Relaxed structures from a DFT study of ClF3 adsorbed on α-cristobalite SiO2(101) with 4.9 single silanols per nm²

They can include metastable forms and reference structures, such as a clean host or a free molecule. Learned potentials proposed many of the starting structures, and made any amorphous part.

A slab (ClF3H16O64Si32), relaxed in r2SCAN+rVV10 with the first 40 atoms held:
116
Lattice="12.8567 0 0 -2.0524 12.6918 0 0 0 29" pbc="T T F"
H 7.08 2.814 5
H 3.353 5.987 5
H -0.375 9.16 5
H 8.755 12.333 5
H 1.73 0.184 5.474
H 10.859 3.357 5.474
H 7.132 6.53 5.474
H 3.405 9.703 5.474
O 5.86 1.102 6.332
O 2.133 4.275 6.332
O 11.262 7.448 6.332
O 7.535 10.621 6.332
Si 6.589 2.542 6.355
Si 2.862 5.715 6.355
Si -0.866 8.888 6.355
Si 8.264 12.061 6.355
Si 2.254 0.294 6.843
O 9.267 0.518 6.773
Si 11.383 3.467 6.843
O 5.539 3.691 6.773
Si 7.656 6.64 6.843
O 1.812 6.864 6.773
Si 3.929 9.813 6.843
O 10.941 10.037 6.773
O 0 2.816 6.898
O 9.129 5.989 6.898
O 5.402 9.162 6.898
O 1.675 12.335 6.898
Si 5.232 0.017 7.345
O 2.383 1.84 7.29
Si 1.505 3.19 7.345
O 11.512 5.013 7.29
Si 10.634 6.363 7.345
O 7.785 8.186 7.29
Si 6.907 9.536 7.345
O 4.058 11.358 7.29
O 7.806 2.577 7.414
O 4.078 5.75 7.414
O 0.351 8.923 7.414
O 9.48 12.096 7.414
Si 5.381 4.893 7.85
Si 10.778 11.24 7.85
Si 9.101 1.718 7.851
O 10.408 2.668 7.865
O 6.68 5.851 7.861
Si 1.651 8.063 7.851
O 2.951 9.022 7.864
O -0.772 12.19 7.866
O 5.232 0.661 8.825
O 1.539 3.802 8.838
O 10.662 7.004 8.825
O 6.943 10.185 8.819
O 8.863 1.141 9.341
O 5.212 4.32 9.347
O 1.464 7.479 9.347
O 10.578 10.672 9.352
O 9.255 5.309 10.246
O 5.48 8.518 10.213
Si 4.595 0.441 10.287
O 0.065 2.16 10.265
Si 0.885 3.559 10.291
Si 10.015 6.738 10.275
Si 6.272 9.929 10.258
O 1.765 11.704 10.283
O -0.122 4.783 10.611
O 8.986 7.935 10.623
O 5.252 11.13 10.599
O 3.58 1.635 10.655
Si 9.384 1.316 10.863
Si 5.702 4.545 10.876
Si 1.956 7.677 10.878
Si 11.053 10.866 10.884
O 10.854 0.671 11.003
O 7.168 3.921 11.122
O 3.433 7.083 11.113
O -0.324 10.252 11.106
O 5.834 6.115 11.237
O 2.065 9.252 11.238
O 9.53 2.875 11.262
Si 1.222 10.614 11.34
O -1.684 12.421 11.31
O 5.779 0.444 11.383
Si 12.367 1.103 11.362
O 2.028 3.561 11.432
Si 8.719 4.268 11.378
O 11.183 6.772 11.392
Si 4.978 7.475 11.354
O 7.432 9.932 11.385
O 8.364 0.53 11.845
Si 3.395 2.769 11.815
O 4.636 3.802 11.823
Si -0.357 5.903 11.757
O 0.915 6.902 11.84
Si 8.748 9.068 11.756
O 10.023 10.066 11.842
Si 5.023 12.248 11.75
O 12.497 1.803 12.821
O 8.948 4.943 12.843
O 5.187 8.172 12.814
O 1.375 11.245 12.857
H 9.85 4.893 13.188
O -0.709 5.187 13.174
H 6.08 8.107 13.18
O 8.393 8.373 13.184
H 2.265 11.398 13.211
O 4.64 11.515 13.154
O 3.339 2.144 13.294
H 4.988 10.629 13.3
H -0.296 4.335 13.355
H 8.81 7.53 13.389
H 0.109 1.294 13.499
H 2.673 1.495 13.551
F 1.415 0.349 14.309
F -0.501 9.51 14.296
Cl -0.531 11.202 14.276
F 10.974 11.192 15.173

A slab (ClF3H16O64Si32), relaxed in r2SCAN+rVV10 with the first 40 atoms held:
116
Lattice="12.8567 0 0 -2.0524 12.6918 0 0 0 29" pbc="T T F"
H 7.08 2.814 5
H 3.353 5.987 5
H -0.375 9.16 5
H 8.755 12.333 5
H 1.73 0.184 5.474
H 10.859 3.357 5.474
H 7.132 6.53 5.474
H 3.405 9.703 5.474
O 5.86 1.102 6.332
O 2.133 4.275 6.332
O 11.262 7.448 6.332
O 7.535 10.621 6.332
Si 6.589 2.542 6.355
Si 2.862 5.715 6.355
Si -0.866 8.888 6.355
Si 8.264 12.061 6.355
Si 2.254 0.294 6.843
O 9.267 0.518 6.773
Si 11.383 3.467 6.843
O 5.539 3.691 6.773
Si 7.656 6.64 6.843
O 1.812 6.864 6.773
Si 3.929 9.813 6.843
O 10.941 10.037 6.773
O 0 2.816 6.898
O 9.129 5.989 6.898
O 5.402 9.162 6.898
O 1.675 12.335 6.898
Si 5.232 0.017 7.345
O 2.383 1.84 7.29
Si 1.505 3.19 7.345
O 11.512 5.013 7.29
Si 10.634 6.363 7.345
O 7.785 8.186 7.29
Si 6.907 9.536 7.345
O 4.058 11.358 7.29
O 7.806 2.577 7.414
O 4.078 5.75 7.414
O 0.351 8.923 7.414
O 9.48 12.096 7.414
Si 1.654 8.066 7.85
Si 9.104 1.72 7.851
O 10.41 2.671 7.867
Si 5.373 4.891 7.852
O 6.68 5.842 7.865
O 2.953 9.024 7.861
Si 10.78 11.236 7.851
O -0.777 12.195 7.864
O 5.269 0.666 8.819
O 1.504 3.835 8.825
O 10.668 6.975 8.838
O 6.936 10.177 8.824
O 5.135 4.316 9.342
O 1.484 7.495 9.348
O 10.593 10.652 9.347
O 8.906 1.152 9.352
O 5.534 8.479 10.245
O 1.756 11.689 10.211
Si 4.599 0.409 10.257
O 0.092 2.185 10.283
Si 0.869 3.615 10.287
O 9.196 5.333 10.269
Si 10.016 6.732 10.293
Si 6.29 9.91 10.274
O 3.578 1.609 10.599
O 9.009 7.956 10.613
O 5.259 11.104 10.623
O -0.146 4.808 10.658
Si 9.38 1.345 10.886
Si 5.658 4.489 10.865
Si 1.976 7.718 10.876
Si 11.086 10.85 10.877
O 7.128 3.844 11.003
O 10.86 0.733 11.11
O 3.443 7.095 11.118
O -0.292 10.255 11.109
O 2.108 9.288 11.239
O -1.659 12.425 11.236
Si 12.407 1.095 11.341
O 9.499 2.9 11.312
O 5.803 6.046 11.268
O 5.76 0.411 11.385
O 2.055 3.618 11.381
Si 8.641 4.274 11.364
O 11.16 6.736 11.433
Si 4.994 7.44 11.377
O 7.459 9.947 11.391
Si 1.251 10.648 11.353
Si 3.349 2.728 11.75
O 8.35 0.543 11.842
O 4.638 3.7 11.846
Si -0.33 5.943 11.816
O 0.912 6.975 11.823
Si 8.774 9.078 11.758
O 10.047 10.076 11.841
Si 5.022 12.237 11.756
O 8.769 4.971 12.824
O 5.22 8.12 12.841
O 1.458 11.348 12.812
O 12.565 1.725 12.858
H 0.601 1.877 13.207
O 2.962 1.994 13.152
H 6.121 8.069 13.189
O 8.42 8.364 13.176
H 2.35 11.283 13.18
O 4.668 11.541 13.183
H 3.308 1.106 13.297
O -0.384 5.32 13.296
H 8.838 7.516 13.364
H 5.07 10.688 13.377
H 9.242 4.462 13.5
H 11.807 4.67 13.555
Cl 10.668 1.685 14.289
F 10.554 3.524 14.311
F 8.651 12.686 14.32
F 9.323 1.677 15.197

A slab (ClF3H16O64Si32), relaxed in r2SCAN+rVV10 with the first 40 atoms held:
116
Lattice="12.8567 0 0 -2.0524 12.6918 0 0 0 29" pbc="T T F"
H 7.08 2.814 5
H 3.353 5.987 5
H -0.375 9.16 5
H 8.755 12.333 5
H 1.73 0.184 5.474
H 10.859 3.357 5.474
H 7.132 6.53 5.474
H 3.405 9.703 5.474
O 5.86 1.102 6.332
O 2.133 4.275 6.332
O 11.262 7.448 6.332
O 7.535 10.621 6.332
Si 6.589 2.542 6.355
Si 2.862 5.715 6.355
Si -0.866 8.888 6.355
Si 8.264 12.061 6.355
Si 2.254 0.294 6.843
O 9.267 0.518 6.773
Si 11.383 3.467 6.843
O 5.539 3.691 6.773
Si 7.656 6.64 6.843
O 1.812 6.864 6.773
Si 3.929 9.813 6.843
O 10.941 10.037 6.773
O 0 2.816 6.898
O 9.129 5.989 6.898
O 5.402 9.162 6.898
O 1.675 12.335 6.898
Si 5.232 0.017 7.345
O 2.383 1.84 7.29
Si 1.505 3.19 7.345
O 11.512 5.013 7.29
Si 10.634 6.363 7.345
O 7.785 8.186 7.29
Si 6.907 9.536 7.345
O 4.058 11.358 7.29
O 7.806 2.577 7.414
O 4.078 5.75 7.414
O 0.351 8.923 7.414
O 9.48 12.096 7.414
Si 1.654 8.066 7.85
Si 9.104 1.72 7.85
O 10.41 2.671 7.867
Si 5.373 4.891 7.851
O 6.68 5.842 7.865
O 2.953 9.024 7.861
Si 10.78 11.236 7.851
O -0.777 12.195 7.864
O 5.268 0.666 8.819
O 1.504 3.834 8.825
O 10.668 6.975 8.838
O 6.935 10.177 8.825
O 5.135 4.315 9.341
O 1.484 7.493 9.347
O 10.593 10.652 9.347
O 8.904 1.153 9.352
O 5.528 8.482 10.246
O 1.752 11.691 10.213
Si 4.596 0.41 10.258
O 0.09 2.185 10.283
Si 0.867 3.614 10.287
O 9.193 5.333 10.265
Si 10.014 6.732 10.291
Si 6.287 9.911 10.274
O 3.577 1.611 10.598
O 9.007 7.956 10.611
O 5.259 11.108 10.623
O -0.147 4.808 10.655
Si 9.378 1.347 10.885
Si 5.656 4.49 10.863
Si 1.974 7.718 10.876
Si 11.085 10.85 10.878
O 7.126 3.844 11.003
O 10.857 0.734 11.107
O 3.441 7.095 11.122
O -0.294 10.256 11.113
O 2.106 9.288 11.236
O -1.663 12.425 11.237
Si 12.403 1.095 11.34
O 9.497 2.902 11.31
O 5.802 6.048 11.262
O 5.757 0.412 11.386
O 2.051 3.617 11.383
Si 8.639 4.276 11.361
O 11.157 6.734 11.432
Si 4.992 7.441 11.378
O 7.456 9.945 11.392
Si 1.25 10.648 11.354
O 8.347 0.547 11.842
Si 3.348 2.729 11.75
O 4.636 3.703 11.845
Si -0.333 5.942 11.815
O 0.909 6.975 11.823
Si 8.772 9.076 11.757
O 10.044 10.075 11.84
Si 5.02 12.241 11.756
O 8.768 4.976 12.82
O 5.221 8.117 12.842
O 1.46 11.345 12.814
O 12.557 1.726 12.858
H 0.591 1.879 13.21
O 2.964 1.996 13.153
H 6.123 8.067 13.188
O 8.42 8.36 13.174
H 2.352 11.28 13.18
O 4.666 11.545 13.184
H 3.313 1.11 13.301
O -0.388 5.317 13.294
H 8.833 7.508 13.355
H 5.08 10.7 13.387
H 9.237 4.467 13.498
H 11.801 4.669 13.551
Cl 10.652 1.683 14.278
F 10.544 3.522 14.308
F 8.63 12.683 14.299
F 9.3 1.674 15.176

A slab (ClF3H16O64Si32), relaxed in r2SCAN+rVV10 with the first 40 atoms held:
116
Lattice="12.8567 0 0 -2.0524 12.6918 0 0 0 29" pbc="T T F"
H 7.08 2.814 5
H 3.353 5.987 5
H -0.375 9.16 5
H 8.755 12.333 5
H 1.73 0.184 5.474
H 10.859 3.357 5.474
H 7.132 6.53 5.474
H 3.405 9.703 5.474
O 5.86 1.102 6.332
O 2.133 4.275 6.332
O 11.262 7.448 6.332
O 7.535 10.621 6.332
Si 6.589 2.542 6.355
Si 2.862 5.715 6.355
Si -0.866 8.888 6.355
Si 8.264 12.061 6.355
Si 2.254 0.294 6.843
O 9.267 0.518 6.773
Si 11.383 3.467 6.843
O 5.539 3.691 6.773
Si 7.656 6.64 6.843
O 1.812 6.864 6.773
Si 3.929 9.813 6.843
O 10.941 10.037 6.773
O 0 2.816 6.898
O 9.129 5.989 6.898
O 5.402 9.162 6.898
O 1.675 12.335 6.898
Si 5.232 0.017 7.345
O 2.383 1.84 7.29
Si 1.505 3.19 7.345
O 11.512 5.013 7.29
Si 10.634 6.363 7.345
O 7.785 8.186 7.29
Si 6.907 9.536 7.345
O 4.058 11.358 7.29
O 7.806 2.577 7.414
O 4.078 5.75 7.414
O 0.351 8.923 7.414
O 9.48 12.096 7.414
Si 1.645 8.062 7.849
Si 9.106 1.721 7.856
O 10.409 2.675 7.863
Si 5.377 4.892 7.855
O 6.679 5.848 7.863
O 2.954 9.013 7.866
Si 10.783 11.239 7.851
O -0.774 12.196 7.864
O 5.259 0.662 8.82
O 1.536 3.838 8.82
O 10.677 7.014 8.817
O 6.902 10.134 8.85
O 1.385 7.481 9.331
O 8.931 1.168 9.366
O 5.189 4.318 9.354
O 10.61 10.666 9.353
O 0.101 2.153 10.222
O 9.213 5.332 10.198
Si 10.009 6.739 10.249
O 1.82 11.647 10.243
Si 4.61 0.397 10.268
Si 0.873 3.576 10.261
Si 6.279 9.925 10.326
O 5.483 8.523 10.391
O 3.562 1.579 10.611
O -0.16 4.766 10.605
O 8.983 7.944 10.585
O 5.306 11.158 10.686
Si 1.924 7.644 10.848
Si 9.418 1.384 10.898
Si 5.663 4.519 10.892
Si -1.736 10.879 10.877
O 3.383 6.973 10.953
O 10.888 0.766 11.138
O 7.147 3.922 11.117
O -0.267 10.268 11.115
O 2.086 9.203 11.241
O 9.535 2.95 11.287
O 5.767 6.076 11.297
O -1.645 12.439 11.268
O 5.777 0.455 11.382
Si 12.439 1.129 11.373
O 2.035 3.593 11.385
Si 8.685 4.319 11.357
O 11.156 6.759 11.385
Si 4.866 7.418 11.414
O 7.484 9.93 11.419
Si 1.291 10.6 11.372
Si 3.347 2.718 11.746
Si 8.82 9.082 11.713
O 4.63 3.696 11.829
Si -0.385 5.89 11.752
O 0.89 6.879 11.833
O 10.075 10.081 11.827
Si 5.046 12.313 11.8
O 8.375 0.613 11.861
O -0.185 1.822 12.831
O 8.89 5.074 12.795
O 1.519 11.265 12.839
O 4.778 7.956 12.924
H 0.721 1.781 13.168
O 2.978 2.016 13.169
H 9.785 5.022 13.161
O -0.754 5.175 13.167
H 8.598 7.346 13.171
O 8.656 8.314 13.166
H 2.417 11.211 13.196
O 4.668 11.69 13.244
H -0.383 4.302 13.336
H 3.409 1.182 13.384
H 5.426 8.528 13.355
H 5.294 11.106 13.699
F 6.278 9.759 14.307
Cl 7.942 9.46 15.073
F 9.431 9.218 15.824
F 7.411 10.296 16.363

A slab (ClF3H16O64Si32), relaxed in r2SCAN+rVV10 with the first 40 atoms held:
116
Lattice="12.8567 0 0 -2.0524 12.6918 0 0 0 29" pbc="T T F"
H 7.08 2.814 5
H 3.353 5.987 5
H -0.375 9.16 5
H 8.755 12.333 5
H 1.73 0.184 5.474
H 10.859 3.357 5.474
H 7.132 6.53 5.474
H 3.405 9.703 5.474
O 5.86 1.102 6.332
O 2.133 4.275 6.332
O 11.262 7.448 6.332
O 7.535 10.621 6.332
Si 6.589 2.542 6.355
Si 2.862 5.715 6.355
Si -0.866 8.888 6.355
Si 8.264 12.061 6.355
Si 2.254 0.294 6.843
O 9.267 0.518 6.773
Si 11.383 3.467 6.843
O 5.539 3.691 6.773
Si 7.656 6.64 6.843
O 1.812 6.864 6.773
Si 3.929 9.813 6.843
O 10.941 10.037 6.773
O 0 2.816 6.898
O 9.129 5.989 6.898
O 5.402 9.162 6.898
O 1.675 12.335 6.898
Si 5.232 0.017 7.345
O 2.383 1.84 7.29
Si 1.505 3.19 7.345
O 11.512 5.013 7.29
Si 10.634 6.363 7.345
O 7.785 8.186 7.29
Si 6.907 9.536 7.345
O 4.058 11.358 7.29
O 7.806 2.577 7.414
O 4.078 5.75 7.414
O 0.351 8.923 7.414
O 9.48 12.096 7.414
Si 5.372 4.891 7.847
Si 9.105 1.718 7.852
O 10.405 2.678 7.865
O 6.683 5.838 7.867
Si 1.654 8.066 7.851
O 2.954 9.022 7.863
Si 10.781 11.239 7.854
O -0.775 12.195 7.862
O 5.266 0.666 8.819
O 1.52 3.842 8.821
O 10.64 6.974 8.84
O 6.937 10.174 8.825
O 5.118 4.31 9.33
O 1.484 7.487 9.35
O 8.921 1.141 9.351
O 10.604 10.671 9.357
O 0.089 2.16 10.225
O 1.784 11.666 10.219
Si 4.607 0.397 10.262
Si 0.875 3.574 10.27
Si 10.019 6.773 10.313
O 5.555 8.467 10.251
Si 6.295 9.908 10.278
O 9.226 5.357 10.36
O 3.576 1.588 10.61
O 5.25 11.091 10.623
O -0.147 4.766 10.651
O 9.019 7.986 10.655
Si 5.647 4.475 10.847
Si 9.408 1.319 10.886
Si 1.998 7.698 10.873
Si -1.752 10.881 10.886
O 7.118 3.812 10.954
O 10.889 0.731 11.111
O 3.467 7.08 11.103
O -0.281 10.261 11.111
O 9.508 2.888 11.286
Si 8.621 4.223 11.329
O 5.826 6.026 11.253
O 2.105 9.261 11.254
O -1.629 12.447 11.263
O 5.774 0.416 11.381
Si 12.431 1.122 11.368
O 2.045 3.589 11.383
O 11.217 6.797 11.4
Si 5.019 7.423 11.377
O 7.457 9.957 11.4
Si 1.265 10.634 11.364
O 8.369 0.519 11.829
Si 3.35 2.711 11.757
O 4.634 3.695 11.834
Si -0.32 5.933 11.758
O 0.954 6.913 11.827
Si 8.785 9.121 11.799
O 10.062 10.113 11.85
Si 5.029 12.233 11.753
O -0.231 1.83 12.822
F 8.66 4.796 12.806
O 5.236 8.078 12.848
O 1.482 11.325 12.822
H 0.657 1.778 13.201
O 2.985 2.007 13.174
O -0.591 5.291 13.237
H 6.131 8.031 13.212
O 8.442 8.457 13.23
H 2.375 11.261 13.188
O 4.657 11.554 13.183
H -0.496 4.338 13.345
H 3.382 1.152 13.373
H 5.133 10.763 13.454
H 9.104 7.896 13.676
H 10.987 6.247 14.114
O 10.219 6.719 14.505
Cl 9.409 5.526 15.455
F 8.623 4.37 16.539
F 10.306 5.956 16.762
